Relaxed surfaces of Mg4CdSe5 (P3m1)

Miller indices refer to the conventional cell with roughly a = 4.3 Å, c = 34.6 Å. A slab's termination, or an adsorbate's site, needn't be the most stable one. Unless it was free, the lattice is the bulk crystal's, which may come from another functional.

A (11-20) slab with CO added as an adsorbate (CCd10Mg40OSe50), relaxed in r2SCAN+rVV10 with the first 60 atoms held:
102
Lattice="7.3293 0 0 0 34.205 0 0 0 22.8431" pbc="T T F"
Se 7.147 24.635 5.647
Se 7.14 31.575 5.646
Se 2.559 0.744 5.828
Se 7.209 4.135 5.837
Se 2.562 7.524 5.841
Se 7.217 10.918 5.841
Se 2.568 14.308 5.841
Se 7.219 17.694 5.838
Se 2.576 21.075 5.817
Se 2.57 28.005 5.803
Cd 2.01 23.511 6.344
Cd 1.998 30.438 6.334
Mg 2.081 3.115 6.378
Mg 0.358 6.508 6.382
Mg 2.09 9.9 6.383
Mg 0.362 13.294 6.382
Mg 2.094 16.682 6.387
Mg 0.368 20.067 6.38
Mg 0.372 26.969 6.351
Mg 0.363 33.911 6.353
Cd 6.123 23.861 7.932
Cd 6.122 30.769 7.92
Mg 3.67 0.03 7.992
Mg 6.107 3.395 7.999
Mg 3.671 6.794 8.003
Mg 6.108 10.192 8.005
Mg 3.674 13.586 8.008
Mg 6.111 16.983 8.007
Mg 3.684 20.391 8
Se 3.625 24.739 8
Mg 3.682 27.335 7.986
Se 6.154 28.086 8.035
Se 3.622 31.644 8
Se 6.139 0.798 8.05
Se 3.649 4.199 8.062
Se 6.126 7.598 8.067
Se 3.652 10.992 8.067
Se 6.131 14.388 8.066
Se 3.655 17.791 8.06
Se 6.143 21.18 8.052
Mg 0.012 0.004 10.172
Se 2.472 0.798 10.172
Mg 2.439 3.383 10.172
Se 7.309 4.184 10.172
Mg 0.006 6.772 10.172
Se 2.462 7.582 10.172
Mg 2.442 10.168 10.172
Se 7.318 10.983 10.172
Mg 0.014 13.57 10.172
Se 2.467 14.388 10.172
Mg 2.445 16.977 10.172
Se 7.317 17.787 10.172
Mg 0.016 20.381 10.172
Se 2.481 21.157 10.172
Cd 2.454 23.823 10.172
Se 7.287 24.728 10.172
Mg 0.019 27.32 10.172
Se 2.49 28.071 10.172
Cd 2.451 30.732 10.172
Se 7.28 31.622 10.172
Se 6.14 0.804 12.292
Mg 6.105 3.406 12.348
Se 3.647 4.208 12.28
Mg 3.663 6.809 12.349
Se 6.123 7.594 12.275
Mg 6.124 10.183 12.336
Se 3.663 10.982 12.264
Mg 3.682 13.562 12.318
Se 6.129 14.394 12.274
Mg 6.113 16.985 12.335
Se 3.655 17.785 12.288
Mg 3.685 20.387 12.343
Se 6.145 21.173 12.295
Se 3.628 24.738 12.343
Se 6.154 28.086 12.308
Se 3.622 31.647 12.343
Mg 3.672 0.037 12.352
Cd 6.124 23.856 12.411
Mg 3.684 27.336 12.356
Cd 6.121 30.772 12.422
Mg 0.35 13.282 13.947
Mg 2.083 3.124 13.966
Mg 0.364 6.525 13.959
Mg 2.101 16.659 13.955
Mg 0.373 20.057 13.964
Cd 2.013 23.506 13.994
Mg 0.372 26.966 13.988
Cd 1.998 30.437 14.003
Mg 0.364 33.913 13.986
Mg 2.188 9.989 14.117
Se 2.558 0.749 14.514
Se 7.213 4.149 14.507
Se 2.561 7.54 14.511
Se 7.207 10.918 14.511
Se 2.569 14.276 14.496
Se 7.231 17.681 14.507
Se 2.578 21.071 14.526
Se 2.569 28.003 14.537
Se 7.151 24.631 14.694
Se 7.143 31.577 14.696
C 3.362 10.913 15.917
O 3.908 11.306 16.814
